Relaxed structures: I4/mcm TiSb2(110) on C2/c SrSiO3(10-1)

7 cells of TiSb2(110) on 2 of SrSiO3(10-1), with [3-3-1] along [010]; the film is strained by −0.1% and −2.4% in the plane and +0.8% along its normal. The learned potential PET-MAD placed the film on the substrate, for up to three pairs of terminations. DFT then relaxed up to 6 Å on each side of the interface, with the rest of the substrate held and the rest of the film rigid, and the same atoms of each slab alone.

The interface (144 O, 84 Sb, 48 Si, 48 Sr and 42 Ti atoms), relaxed in r2SCAN+rVV10:
366
Lattice="-14.2388 0 0 -7.1194 -13.0894 0 0 0 48" pbc="T T F"
O -18.706 -9.075 7.347
O -11.587 -9.075 7.347
O -13.34 -2.539 7.346
O -6.22 -2.539 7.346
Sr -19.761 -11.006 8.336
Sr -12.642 -11.006 8.336
Sr -12.271 -4.458 8.336
Sr -5.152 -4.458 8.336
Si -18.159 -8.253 8.562
Si -11.04 -8.253 8.562
Si -13.877 -1.709 8.561
Si -6.758 -1.709 8.561
O -16.5 -8.311 8.785
O -9.38 -8.311 8.785
O -8.417 -1.761 8.79
O -1.297 -1.761 8.79
O -11.391 -6.714 8.896
O -4.271 -6.714 8.896
O -13.519 -0.171 8.89
O -6.4 -0.171 8.89
O -14.754 -10.365 9.029
O -7.634 -10.365 9.029
O -10.158 -3.82 9.022
O -3.038 -3.82 9.022
Si -15.492 -9.172 9.77
Si -8.373 -9.172 9.77
Si -9.424 -2.628 9.77
Si -2.305 -2.628 9.77
Sr -15.905 -12.482 9.909
Sr -8.786 -12.482 9.909
O -18.759 -9.1 9.921
O -11.639 -9.1 9.921
Sr -16.134 -5.939 9.908
Sr -9.015 -5.939 9.908
O -13.276 -2.558 9.918
O -6.157 -2.558 9.918
O -18.433 -11.622 10.519
O -11.314 -11.622 10.519
O -13.6 -5.077 10.517
O -6.481 -5.077 10.517
O -14.731 -8.063 10.639
O -7.612 -8.063 10.639
O -10.189 -1.522 10.639
O -3.07 -1.522 10.639
O -16.455 -9.988 10.879
O -9.336 -9.988 10.879
O -15.58 -3.445 10.876
O -8.46 -3.445 10.876
Si -18.101 -10.137 11.033
Si -10.981 -10.137 11.033
Si -13.934 -3.593 11.031
Si -6.815 -3.593 11.031
Sr -12.579 -7.202 11.339
Sr -5.459 -7.202 11.339
Sr -12.34 -0.658 11.338
Sr -5.221 -0.658 11.338
O -14.881 -12.936 11.997
O -7.762 -12.936 11.997
O -17.157 -6.392 11.998
O -10.038 -6.392 11.998
O -18.464 -9.54 12.461
O -11.345 -9.54 12.461
O -13.573 -2.995 12.459
O -6.454 -2.995 12.459
Sr -15.957 -8.611 13.048
Sr -8.838 -8.611 13.048
Sr -8.961 -2.067 13.048
Sr -1.841 -2.067 13.048
Si -14.542 -12.214 13.373
Si -7.423 -12.214 13.373
Si -10.376 -5.669 13.373
Si -3.256 -5.669 13.373
O -20.006 -12.336 13.558
O -12.887 -12.336 13.558
O -12.031 -5.791 13.558
O -4.912 -5.791 13.558
O -13.779 -7.726 13.713
O -6.659 -7.726 13.713
O -11.139 -1.181 13.713
O -4.02 -1.181 13.713
O -14.915 -10.712 13.752
O -7.796 -10.712 13.752
O -10.003 -4.167 13.752
O -2.884 -4.167 13.752
Sr -19.578 -9.891 14.592
Sr -12.459 -9.891 14.592
O -16.857 -6.618 14.592
Si -13.047 -6.618 14.592
O -9.738 -6.618 14.592
Si -5.928 -6.618 14.592
Sr -12.459 -3.346 14.592
Sr -5.34 -3.346 14.592
Si -11.871 -0.074 14.592
O -8.061 -0.074 14.592
Si -4.751 -0.074 14.592
O -0.942 -0.074 14.592
O -17.122 -9.07 15.432
O -10.003 -9.07 15.432
O -14.915 -2.525 15.432
O -7.795 -2.525 15.432
O -18.258 -12.056 15.471
O -11.139 -12.056 15.471
O -13.779 -5.511 15.471
O -6.66 -5.511 15.471
O -12.031 -7.445 15.626
O -4.912 -7.445 15.626
O -12.887 -0.901 15.626
O -5.767 -0.901 15.626
Si -17.495 -7.567 15.811
Si -10.376 -7.567 15.811
Si -14.542 -1.023 15.811
Si -7.423 -1.023 15.811
Sr -16.08 -11.17 16.136
Sr -8.961 -11.17 16.136
Sr -15.957 -4.625 16.136
Sr -8.838 -4.625 16.136
O -13.582 -10.299 16.751
O -6.463 -10.299 16.751
O -11.336 -3.754 16.751
O -4.216 -3.754 16.751
O -17.142 -6.835 17.184
O -10.022 -6.835 17.184
O -7.776 -0.29 17.184
O -0.657 -0.29 17.184
Sr -19.517 -12.509 17.799
Sr -12.398 -12.509 17.799
Sr -12.52 -5.964 17.799
Sr -5.401 -5.964 17.799
Si -13.935 -9.567 18.124
Si -6.816 -9.567 18.124
Si -10.982 -3.022 18.124
Si -3.863 -3.022 18.124
O -15.591 -9.689 18.309
O -8.471 -9.689 18.309
O -9.327 -3.144 18.309
O -2.208 -3.144 18.309
O -17.339 -11.623 18.465
O -10.219 -11.623 18.465
O -13.563 -8.064 18.503
O -6.443 -8.064 18.503
O -14.699 -5.078 18.465
O -7.579 -5.078 18.465
O -11.355 -1.52 18.503
O -4.236 -1.52 18.503
Si -16.607 -10.516 19.343
O -13.297 -10.516 19.343
Si -9.488 -10.516 19.343
O -6.178 -10.516 19.343
Sr -16.019 -7.243 19.343
Sr -8.899 -7.243 19.343
Si -15.43 -3.971 19.343
O -11.621 -3.971 19.343
Si -8.311 -3.971 19.343
O -4.501 -3.971 19.343
Sr -8.899 -0.699 19.343
Sr -1.78 -0.699 19.343
O -20.682 -12.967 20.183
O -13.563 -12.967 20.183
O -17.339 -9.408 20.222
O -10.219 -9.408 20.222
O -11.355 -6.422 20.183
O -4.236 -6.422 20.183
O -14.699 -2.864 20.222
O -7.579 -2.864 20.222
O -15.591 -11.343 20.377
O -8.471 -11.343 20.377
O -16.446 -4.798 20.377
O -9.327 -4.798 20.377
Si -13.935 -11.465 20.562
Si -6.816 -11.465 20.562
Si -10.982 -4.92 20.562
Si -3.863 -4.92 20.562
Sr -12.392 -8.536 20.859
Sr -5.323 -8.499 20.913
Sr -12.525 -1.984 20.875
Sr -5.411 -1.977 20.89
O -2.926 -1.116 21.396
O -7.936 -7.616 21.545
O -15.159 -7.676 21.729
O -9.662 -1.016 21.833
O -13.591 -10.725 21.942
O -6.439 -10.719 21.914
O -11.342 -4.16 21.915
O -4.236 -4.194 21.928
Sr -8.946 -9.866 22.468
Sr -16.259 -9.797 22.496
Sr -15.935 -3.419 22.568
Sr -8.82 -3.259 22.588
Si -3.268 -0.394 22.767
Si -7.549 -6.913 22.924
O -12.942 -7.136 22.974
O -5.913 -7.079 23.029
O -11.9 -0.564 23.011
O -4.906 -0.505 22.963
O -11.125 -8.999 23.059
Si -14.585 -7.09 23.099
O -13.716 -2.509 23.069
Si -10.263 -0.31 23.135
O -10.036 -11.976 23.179
O -18.424 -8.988 23.222
O -7.839 -5.389 23.325
O -6.669 -2.387 23.328
O -17.104 -11.856 23.49
O -14.958 -5.618 23.618
Si -11.73 -7.801 23.921
O -2.601 -1.354 23.943
Si -13.066 -1.334 23.948
Sr -12.265 -11.085 23.995
Sr -12.435 -4.59 24.034
Sr -19.66 -11.145 24.103
Si -4.906 -7.865 24.115
Sr -5.357 -4.578 24.051
Si -5.929 -1.195 24.106
O -8.205 -7.833 24.163
O -14.943 -8.224 24.347
O -10.91 -6.538 24.362
O -13.948 -0.128 24.427
O -7.815 -10.404 24.644
O -9.852 -1.047 24.599
O -13.791 -12.994 24.685
O -4.106 -6.648 24.734
O -3.026 -3.794 24.739
O -10.093 -3.621 24.855
O -5.954 -8.664 25.139
O -12.213 -2.132 25.113
Si -7.574 -8.945 25.234
O -12.517 -8.552 25.161
Si -3.257 -2.268 25.174
O -4.876 -1.952 25.156
Sr -8.758 -12.531 25.433
Sr -9.107 -5.72 25.495
Si -10.613 -2.241 25.477
Sr -15.698 -12.084 25.741
Si -14.041 -8.518 25.745
Sr -16.359 -5.979 25.711
O -14.174 -9.953 26.494
O -2.509 -1.704 26.473
O -8.315 -8.708 26.642
O -14.338 -7.287 26.749
Sb -17.496 -9.302 26.827
O -10.47 -1.989 27.075
Sb -10.893 -11.026 27.526
Sb -20.215 -12.644 27.632
Sb -6.622 -6.322 27.607
Sb -11.845 -5.089 27.639
Sb -7.528 -1.534 27.7
Sb -2.543 -3.499 27.957
Ti -13.397 -9.98 28.405
Ti -8.764 -8.811 28.472
Ti -13.806 -6.957 28.58
Ti -10.389 -0.653 28.642
Ti -9.851 -3.186 28.69
Ti -18.195 -10.879 28.811
Ti -4.378 -7.92 28.825
Ti -12.899 -12.665 28.911
Ti -8.276 -11.639 28.924
Ti -9.392 -6.016 28.937
Ti -14.286 -4.206 28.882
Ti -5.17 -2.35 28.908
Ti -14.904 -1.394 28.878
Ti -4.691 -5.06 28.991
Sb -15.536 -11.691 29.402
Sb -11.351 -8.033 29.452
Sb -16.389 -6.187 29.476
Sb -6.364 -9.72 29.624
Sb -7.309 -4.157 29.61
Sb -3.203 -0.406 29.574
Sb -12.424 -2.316 29.698
Sb -14.534 -8.653 30.955
Sb -18.616 -12.391 31.136
Sb -12.299 -10.984 31.087
Sb -9.506 -10.396 31.117
Sb -17.35 -9.188 31.061
Sb -8.193 -7.321 31.123
Sb -9.207 -1.691 31.094
Sb -7.156 -12.909 31.171
Sb -5.409 -6.711 31.176
Sb -13.263 -5.436 31.156
Sb -10.501 -4.809 31.164
Sb -4.088 -3.497 31.227
Sb -15.55 -2.954 31.191
Sb -6.424 -1.135 31.166
Sb -15.447 -11.656 32.504
Sb -6.3 -9.796 32.545
Sb -11.382 -7.942 32.502
Sb -16.441 -6.112 32.519
Sb -7.315 -4.201 32.578
Sb -12.384 -2.325 32.588
Sb -3.235 -0.421 32.554
Ti -12.9 -12.608 33.487
Ti -8.322 -11.674 33.5
Ti -17.985 -10.739 33.487
Ti -13.408 -9.804 33.5
Ti -8.832 -8.868 33.487
Ti -18.493 -7.934 33.5
Ti -13.917 -6.999 33.487
Ti -9.339 -6.064 33.5
Ti -4.763 -5.129 33.487
Ti -14.425 -4.194 33.5
Ti -9.849 -3.259 33.487
Ti -5.271 -2.324 33.5
Ti -14.934 -1.389 33.487
Ti -10.356 -0.454 33.5
Sb -20.019 -12.61 34.434
Sb -10.865 -10.74 34.434
Sb -15.95 -8.87 34.434
Sb -6.797 -7.001 34.434
Sb -11.882 -5.131 34.434
Sb -2.729 -3.261 34.434
Sb -7.814 -1.391 34.434
Sb -16.845 -11.96 35.874
Sb -14.041 -11.388 35.875
Sb -7.692 -10.09 35.874
Sb -19.126 -9.518 35.875
Sb -12.777 -8.22 35.874
Sb -9.973 -7.648 35.875
Sb -3.623 -6.35 35.874
Sb -15.058 -5.778 35.875
Sb -8.709 -4.48 35.874
Sb -5.904 -3.908 35.875
Sb -13.794 -2.61 35.874
Sb -10.99 -2.038 35.875
Sb -4.64 -0.74 35.874
Sb -1.836 -0.168 35.875
Sb -20.018 -12.605 37.367
Sb -10.864 -10.735 37.367
Sb -15.95 -8.865 37.367
Sb -6.796 -6.995 37.367
Sb -11.881 -5.126 37.367
Sb -2.728 -3.256 37.367
Sb -7.813 -1.386 37.367
Ti -12.895 -12.614 38.223
Ti -8.324 -11.678 38.207
Ti -17.98 -10.744 38.223
Ti -13.409 -9.808 38.207
Ti -8.827 -8.874 38.223
Ti -18.495 -7.938 38.207
Ti -13.912 -7.004 38.223
Ti -9.341 -6.068 38.207
Ti -4.758 -5.134 38.223
Ti -14.426 -4.199 38.207
Ti -9.844 -3.264 38.223
Ti -5.273 -2.329 38.207
Ti -14.929 -1.394 38.223
Ti -10.358 -0.459 38.207
Sb -15.439 -11.682 39.319
Sb -6.285 -9.812 39.319
Sb -11.37 -7.943 39.319
Sb -16.456 -6.073 39.319
Sb -7.302 -4.203 39.319
Sb -12.387 -2.333 39.319
Sb -3.234 -0.463 39.319
Sb -7.269 -12.91 40.619
Sb -18.545 -12.32 40.617
Sb -12.354 -11.04 40.619
Sb -9.392 -10.45 40.617
Sb -17.44 -9.17 40.619
Sb -14.477 -8.58 40.617
Sb -8.286 -7.3 40.619
Sb -5.323 -6.71 40.617
Sb -13.371 -5.43 40.619
Sb -10.409 -4.841 40.617
Sb -4.218 -3.56 40.619
Sb -15.494 -2.971 40.617
Sb -9.303 -1.69 40.619
Sb -6.34 -1.101 40.617

The strained slab of I4/mcm TiSb2(110) alone (84 Sb and 42 Ti atoms), relaxed in r2SCAN+rVV10:
126
Lattice="-14.2388 0 0 -7.1194 -13.0894 0 0 0 25.92" pbc="T T F"
Sb -20.133 -12.627 6.404
Sb -10.979 -10.754 6.404
Sb -16.064 -8.889 6.404
Sb -6.91 -7.02 6.404
Sb -11.995 -5.149 6.404
Sb -2.842 -3.28 6.405
Sb -7.928 -1.404 6.405
Ti -8.435 -11.691 7.487
Ti -13.521 -9.822 7.486
Ti -4.369 -7.952 7.486
Ti -9.456 -6.083 7.487
Ti -14.537 -4.212 7.486
Ti -5.386 -2.343 7.487
Ti -10.472 -0.473 7.486
Ti -13.014 -12.627 7.608
Ti -18.099 -10.757 7.607
Ti -8.946 -8.888 7.608
Ti -14.029 -7.017 7.607
Ti -4.877 -5.148 7.609
Ti -9.965 -3.279 7.608
Ti -0.806 -1.406 7.609
Sb -15.556 -11.692 8.289
Sb -6.402 -9.821 8.288
Sb -11.488 -7.953 8.292
Sb -16.573 -6.082 8.286
Sb -7.42 -4.212 8.282
Sb -12.505 -2.342 8.291
Sb -3.351 -0.472 8.282
Sb -7.293 -12.882 9.874
Sb -18.733 -12.371 9.873
Sb -12.379 -11.012 9.874
Sb -9.581 -10.501 9.874
Sb -17.464 -9.143 9.873
Sb -14.665 -8.631 9.873
Sb -8.31 -7.273 9.874
Sb -5.512 -6.762 9.874
Sb -13.396 -5.403 9.873
Sb -10.598 -4.892 9.874
Sb -4.242 -3.533 9.874
Sb -15.682 -3.021 9.874
Sb -9.328 -1.663 9.873
Sb -6.529 -1.151 9.874
Sb -15.556 -11.691 11.289
Sb -6.402 -9.821 11.288
Sb -11.488 -7.952 11.289
Sb -16.573 -6.082 11.288
Sb -7.419 -4.212 11.287
Sb -12.504 -2.342 11.29
Sb -3.351 -0.472 11.287
Ti -13.013 -12.627 12.241
Ti -18.099 -10.757 12.241
Ti -8.945 -8.887 12.241
Ti -14.03 -7.017 12.241
Ti -4.877 -5.147 12.241
Ti -9.962 -3.277 12.241
Ti -0.809 -1.407 12.241
Ti -8.436 -11.692 12.255
Ti -13.521 -9.822 12.255
Ti -4.368 -7.952 12.255
Ti -9.453 -6.082 12.255
Ti -14.538 -4.212 12.255
Ti -5.385 -2.342 12.255
Ti -10.47 -0.472 12.255
Sb -20.132 -12.629 13.188
Sb -10.979 -10.759 13.188
Sb -16.064 -8.889 13.188
Sb -6.91 -7.019 13.188
Sb -11.996 -5.149 13.188
Sb -2.842 -3.279 13.188
Sb -7.927 -1.409 13.188
Sb -16.959 -11.978 14.629
Sb -14.154 -11.406 14.63
Sb -7.805 -10.108 14.629
Sb -19.24 -9.536 14.63
Sb -12.89 -8.238 14.629
Sb -10.086 -7.666 14.63
Sb -3.737 -6.368 14.629
Sb -15.171 -5.796 14.63
Sb -8.822 -4.498 14.629
Sb -6.018 -3.926 14.63
Sb -13.907 -2.628 14.629
Sb -11.103 -2.057 14.63
Sb -4.754 -0.758 14.629
Sb -1.95 -0.187 14.63
Sb -20.131 -12.624 16.121
Sb -10.978 -10.754 16.121
Sb -16.063 -8.884 16.121
Sb -6.91 -7.014 16.121
Sb -11.995 -5.144 16.121
Sb -2.841 -3.274 16.121
Sb -7.927 -1.404 16.121
Ti -13.008 -12.632 16.977
Ti -8.438 -11.697 16.962
Ti -18.094 -10.762 16.977
Ti -13.523 -9.826 16.962
Ti -8.94 -8.892 16.977
Ti -4.369 -7.957 16.962
Ti -14.025 -7.022 16.977
Ti -9.455 -6.087 16.962
Ti -4.872 -5.152 16.977
Ti -14.54 -4.217 16.962
Ti -9.957 -3.282 16.977
Ti -5.386 -2.347 16.962
Ti -0.804 -1.413 16.977
Ti -10.472 -0.477 16.962
Sb -15.552 -11.701 18.073
Sb -6.399 -9.831 18.073
Sb -11.484 -7.961 18.073
Sb -16.569 -6.091 18.073
Sb -7.416 -4.221 18.073
Sb -12.501 -2.351 18.073
Sb -3.347 -0.481 18.073
Sb -7.383 -12.928 19.374
Sb -18.659 -12.338 19.372
Sb -12.468 -11.058 19.374
Sb -9.505 -10.469 19.372
Sb -17.553 -9.188 19.374
Sb -14.59 -8.599 19.372
Sb -8.4 -7.318 19.374
Sb -5.437 -6.729 19.372
Sb -13.485 -5.449 19.374
Sb -10.522 -4.859 19.372
Sb -4.332 -3.579 19.374
Sb -15.607 -2.989 19.372
Sb -9.417 -1.709 19.374
Sb -6.454 -1.119 19.372

The interface (144 O, 84 Sb, 48 Si, 48 Sr and 42 Ti atoms), relaxed in r2SCAN+rVV10:
366
Lattice="-14.2388 0 0 -7.1194 -13.0894 0 0 0 48" pbc="T T F"
O -18.706 -9.075 7.075
O -11.587 -9.075 7.075
O -13.34 -2.539 7.073
O -6.22 -2.539 7.073
Sr -19.761 -11.006 8.064
Sr -12.642 -11.006 8.064
Sr -12.271 -4.458 8.064
Sr -5.152 -4.458 8.064
Si -18.159 -8.253 8.29
Si -11.04 -8.253 8.29
Si -13.877 -1.709 8.289
Si -6.758 -1.709 8.289
O -16.5 -8.311 8.513
O -9.38 -8.311 8.513
O -8.417 -1.761 8.517
O -1.297 -1.761 8.517
O -11.391 -6.714 8.623
O -4.271 -6.714 8.623
O -13.519 -0.171 8.618
O -6.4 -0.171 8.618
O -10.158 -3.82 8.75
O -3.038 -3.82 8.75
O -14.754 -10.365 8.756
O -7.634 -10.365 8.756
Si -15.492 -9.172 9.498
Si -8.373 -9.172 9.498
Si -9.424 -2.628 9.497
Si -2.305 -2.628 9.497
Sr -15.905 -12.482 9.637
Sr -8.786 -12.482 9.637
O -18.759 -9.1 9.649
O -11.639 -9.1 9.649
Sr -16.134 -5.939 9.635
Sr -9.015 -5.939 9.635
O -13.276 -2.558 9.646
O -6.157 -2.558 9.646
O -18.433 -11.622 10.247
O -11.314 -11.622 10.247
O -13.6 -5.077 10.244
O -6.481 -5.077 10.244
O -14.731 -8.063 10.366
O -7.612 -8.063 10.366
O -10.189 -1.522 10.367
O -3.07 -1.522 10.367
O -16.455 -9.988 10.606
O -9.336 -9.988 10.606
O -15.58 -3.445 10.604
O -8.46 -3.445 10.604
Si -18.101 -10.137 10.76
Si -10.981 -10.137 10.76
Si -13.934 -3.593 10.758
Si -6.815 -3.593 10.758
Sr -12.579 -7.202 11.066
Sr -5.459 -7.202 11.066
Sr -12.34 -0.658 11.066
Sr -5.221 -0.658 11.066
O -14.881 -12.936 11.725
O -7.762 -12.936 11.725
O -17.157 -6.392 11.725
O -10.038 -6.392 11.725
O -18.464 -9.54 12.189
O -11.345 -9.54 12.189
O -13.573 -2.995 12.187
O -6.454 -2.995 12.187
Sr -15.957 -8.611 12.775
Sr -8.838 -8.611 12.775
Sr -8.961 -2.067 12.775
Sr -1.841 -2.067 12.775
Si -14.542 -12.214 13.101
Si -7.423 -12.214 13.101
Si -10.376 -5.669 13.101
Si -3.256 -5.669 13.101
O -20.006 -12.336 13.285
O -12.887 -12.336 13.285
O -12.031 -5.791 13.285
O -4.912 -5.791 13.285
O -13.779 -7.726 13.441
O -6.659 -7.726 13.441
O -11.139 -1.181 13.441
O -4.02 -1.181 13.441
O -14.915 -10.712 13.479
O -7.796 -10.712 13.479
O -10.003 -4.167 13.479
O -2.884 -4.167 13.479
Sr -19.578 -9.891 14.32
Sr -12.459 -9.891 14.32
O -16.857 -6.618 14.32
Si -13.047 -6.618 14.32
O -9.738 -6.618 14.32
Si -5.928 -6.618 14.32
Sr -12.459 -3.346 14.32
Sr -5.34 -3.346 14.32
Si -11.871 -0.074 14.32
O -8.061 -0.074 14.32
Si -4.751 -0.074 14.32
O -0.942 -0.074 14.32
O -18.258 -12.056 15.198
O -11.139 -12.056 15.198
O -17.122 -9.07 15.16
O -10.003 -9.07 15.16
O -13.779 -5.511 15.198
O -6.66 -5.511 15.198
O -14.915 -2.525 15.16
O -7.795 -2.525 15.16
O -12.031 -7.445 15.354
O -4.912 -7.445 15.354
O -12.887 -0.901 15.354
O -5.767 -0.901 15.354
Si -17.495 -7.567 15.539
Si -10.376 -7.567 15.539
Si -14.542 -1.023 15.539
Si -7.423 -1.023 15.539
Sr -16.08 -11.17 15.864
Sr -8.961 -11.17 15.864
Sr -15.957 -4.625 15.864
Sr -8.838 -4.625 15.864
O -13.582 -10.299 16.479
O -6.463 -10.299 16.479
O -11.336 -3.754 16.479
O -4.216 -3.754 16.479
O -17.142 -6.835 16.912
O -10.022 -6.835 16.912
O -7.776 -0.29 16.912
O -0.657 -0.29 16.912
Sr -19.517 -12.509 17.526
Sr -12.398 -12.509 17.526
Sr -12.52 -5.964 17.526
Sr -5.401 -5.964 17.526
Si -13.935 -9.567 17.852
Si -6.816 -9.567 17.852
Si -10.982 -3.022 17.852
Si -3.863 -3.022 17.852
O -15.591 -9.689 18.037
O -8.471 -9.689 18.037
O -9.327 -3.144 18.037
O -2.208 -3.144 18.037
O -17.339 -11.623 18.192
O -10.219 -11.623 18.192
O -13.563 -8.064 18.23
O -6.443 -8.064 18.23
O -14.699 -5.078 18.192
O -7.579 -5.078 18.192
O -11.355 -1.52 18.23
O -4.236 -1.52 18.23
Si -16.607 -10.516 19.071
O -13.297 -10.516 19.071
Si -9.488 -10.516 19.071
O -6.178 -10.516 19.071
Sr -16.019 -7.243 19.071
Sr -8.899 -7.243 19.071
Si -15.43 -3.971 19.071
O -11.621 -3.971 19.071
Si -8.311 -3.971 19.071
O -4.501 -3.971 19.071
Sr -8.899 -0.699 19.071
Sr -1.78 -0.699 19.071
O -20.682 -12.967 19.911
O -13.563 -12.967 19.911
O -17.339 -9.408 19.949
O -10.219 -9.408 19.949
O -11.355 -6.422 19.911
O -4.236 -6.422 19.911
O -14.699 -2.864 19.949
O -7.579 -2.864 19.949
O -15.591 -11.343 20.105
O -8.471 -11.343 20.105
O -16.446 -4.798 20.105
O -9.327 -4.798 20.105
Si -13.935 -11.465 20.29
Si -6.816 -11.465 20.29
Si -10.982 -4.92 20.29
Si -3.863 -4.92 20.29
Sr -12.405 -8.52 20.62
Sr -5.275 -8.52 20.624
Sr -12.516 -1.973 20.642
Sr -5.398 -1.974 20.604
O -7.769 -7.596 21.203
O -2.914 -1.05 21.159
O -14.995 -7.605 21.277
O -9.919 -1.058 21.283
O -13.593 -10.73 21.665
O -6.457 -10.743 21.666
O -11.346 -4.194 21.66
O -4.204 -4.19 21.664
Sr -16.132 -9.9 22.314
Sr -8.999 -9.896 22.265
Sr -15.905 -3.353 22.322
Sr -8.791 -3.332 22.257
Si -7.395 -6.937 22.602
Si -3.277 -0.402 22.566
Si -14.579 -6.955 22.67
O -4.923 -0.538 22.731
Si -10.324 -0.405 22.68
O -12.929 -7.123 22.774
O -5.758 -7.106 22.783
O -11.966 -0.604 22.8
O -11.161 -9.038 22.927
O -6.644 -2.495 22.918
O -10.061 -11.993 23.037
O -18.311 -9.073 23.037
O -13.7 -2.529 23.038
O -7.726 -5.444 23.077
O -17.148 -11.994 23.159
O -14.889 -5.462 23.163
O -2.615 -1.408 23.7
Sr -19.641 -11.196 23.789
Sr -12.53 -11.216 23.767
Si -11.887 -7.927 23.817
O -8.078 -7.927 23.761
Sr -12.399 -4.66 23.78
Sr -5.207 -4.612 23.777
Si -5.924 -1.369 23.796
O -15.195 -7.949 23.86
Si -4.766 -7.903 23.881
Si -12.974 -1.385 23.895
O -9.681 -1.369 23.879
O -11.117 -6.742 24.527
O -10.021 -3.882 24.509
O -6.711 -0.195 24.513
O -7.763 -10.386 24.588
O -3.948 -6.723 24.55
O -13.755 -0.182 24.557
O -14.902 -10.415 24.677
O -2.858 -3.793 24.657
O -12.872 -8.792 24.831
O -4.9 -2.225 24.763
O -5.824 -8.666 24.922
O -11.954 -2.186 24.945
Si -14.498 -8.914 25.021
Si -7.455 -8.877 24.982
Si -10.322 -2.402 25.018
Si -3.255 -2.27 25.017
Sr -9.068 -5.978 25.243
Sr -8.759 -12.582 25.257
Sr -15.808 -12.54 25.484
Sr -16.189 -5.912 25.483
O -8.158 -8.182 26.263
O -2.791 -1.437 26.268
O -14.976 -8.195 26.376
O -9.618 -1.87 26.359
Sb -12.441 -11.296 28.024
Sb -17.768 -9.81 27.966
Sb -4.983 -7.066 27.999
Sb -6.127 -1.42 27.973
Sb -18.558 -12.929 28.11
Sb -13.335 -5.797 28.072
Sb -4.272 -3.905 28.09
Sb -15.445 -3.388 28.067
Sb -9.517 -10.952 28.158
Sb -10.484 -5.222 28.153
Sb -14.364 -0.308 28.151
Sb -15.073 -8.903 28.333
Sb -7.687 -8.052 28.302
Sb -8.906 -2.289 28.293
Sb -15.478 -12.176 29.314
Sb -11.445 -8.443 29.296
Sb -16.436 -6.316 29.346
Sb -6.372 -10.509 29.436
Sb -7.329 -4.769 29.425
Sb -12.368 -2.717 29.434
Sb -3.235 -1.015 29.566
Ti -12.924 -13.061 30.443
Ti -9.367 -6.56 30.433
Ti -8.389 -12.184 30.539
Ti -18.006 -11.234 30.481
Ti -13.461 -10.258 30.485
Ti -8.894 -9.383 30.48
Ti -18.516 -8.414 30.494
Ti -13.94 -7.423 30.457
Ti -4.781 -5.59 30.497
Ti -14.416 -4.623 30.518
Ti -9.874 -3.761 30.535
Ti -5.319 -2.783 30.503
Ti -14.948 -1.863 30.497
Ti -10.345 -0.936 30.498
Sb -10.927 -11.194 31.366
Sb -15.997 -9.34 31.381
Sb -6.81 -7.495 31.37
Sb -11.895 -5.622 31.363
Sb -2.751 -3.724 31.369
Sb -7.826 -1.853 31.384
Sb -12.913 -0.026 31.376
Sb -14.076 -11.866 32.843
Sb -19.166 -10.001 32.838
Sb -12.811 -8.684 32.824
Sb -10.008 -8.126 32.826
Sb -17.873 -6.822 32.841
Sb -15.08 -6.261 32.848
Sb -16.862 -12.428 32.854
Sb -7.725 -10.564 32.858
Sb -8.725 -4.981 32.859
Sb -5.939 -4.396 32.851
Sb -13.802 -3.077 32.868
Sb -11.008 -2.509 32.859
Sb -4.673 -1.199 32.852
Sb -1.87 -0.669 32.874
Sb -10.893 -11.22 34.288
Sb -15.979 -9.35 34.288
Sb -6.825 -7.48 34.288
Sb -11.911 -5.61 34.288
Sb -2.757 -3.74 34.288
Sb -7.842 -1.87 34.288
Sb -12.928 0 34.288
Ti -8.351 -12.155 35.222
Ti -18.012 -11.22 35.235
Ti -13.436 -10.285 35.222
Ti -8.858 -9.35 35.235
Ti -18.521 -8.415 35.222
Ti -13.944 -7.48 35.235
Ti -9.368 -6.545 35.222
Ti -4.79 -5.611 35.235
Ti -14.453 -4.675 35.222
Ti -9.876 -3.741 35.235
Ti -5.3 -2.805 35.222
Ti -14.961 -1.871 35.235
Ti -10.385 -0.936 35.222
Ti -5.807 -0.001 35.235
Sb -15.47 -12.158 36.175
Sb -6.317 -10.287 36.175
Sb -11.402 -8.418 36.175
Sb -16.487 -6.548 36.175
Sb -7.334 -4.678 36.175
Sb -12.419 -2.808 36.175
Sb -3.265 -0.938 36.175
Sb -18.653 -12.814 37.575
Sb -12.286 -11.493 37.574
Sb -9.499 -10.944 37.575
Sb -17.371 -9.623 37.574
Sb -14.585 -9.074 37.575
Sb -8.217 -7.753 37.574
Sb -5.431 -7.204 37.575
Sb -13.303 -5.883 37.574
Sb -10.516 -5.334 37.575
Sb -4.149 -4.013 37.574
Sb -15.602 -3.464 37.575
Sb -9.234 -2.143 37.574
Sb -6.448 -1.594 37.575
Sb -14.32 -0.273 37.574
Sb -15.469 -12.16 39.386
Sb -6.315 -10.29 39.386
Sb -11.4 -8.421 39.386
Sb -16.486 -6.551 39.386
Sb -7.332 -4.681 39.386
Sb -12.418 -2.811 39.386
Sb -3.264 -0.941 39.386
Ti -8.348 -12.164 39.891
Ti -18.012 -11.229 39.859
Ti -13.433 -10.294 39.891
Ti -8.858 -9.359 39.859
Ti -18.518 -8.424 39.891
Ti -13.944 -7.489 39.859
Ti -9.365 -6.554 39.891
Ti -4.79 -5.619 39.859
Ti -14.45 -4.684 39.891
Ti -9.876 -3.749 39.859
Ti -5.297 -2.814 39.891
Ti -14.961 -1.879 39.859
Ti -10.382 -0.944 39.891
Ti -5.807 -0.009 39.859
Sb -10.893 -11.239 40.926
Sb -15.978 -9.369 40.926
Sb -6.825 -7.499 40.926
Sb -11.91 -5.629 40.926
Sb -2.757 -3.759 40.926
Sb -7.842 -1.889 40.926
Sb -12.927 -0.019 40.926
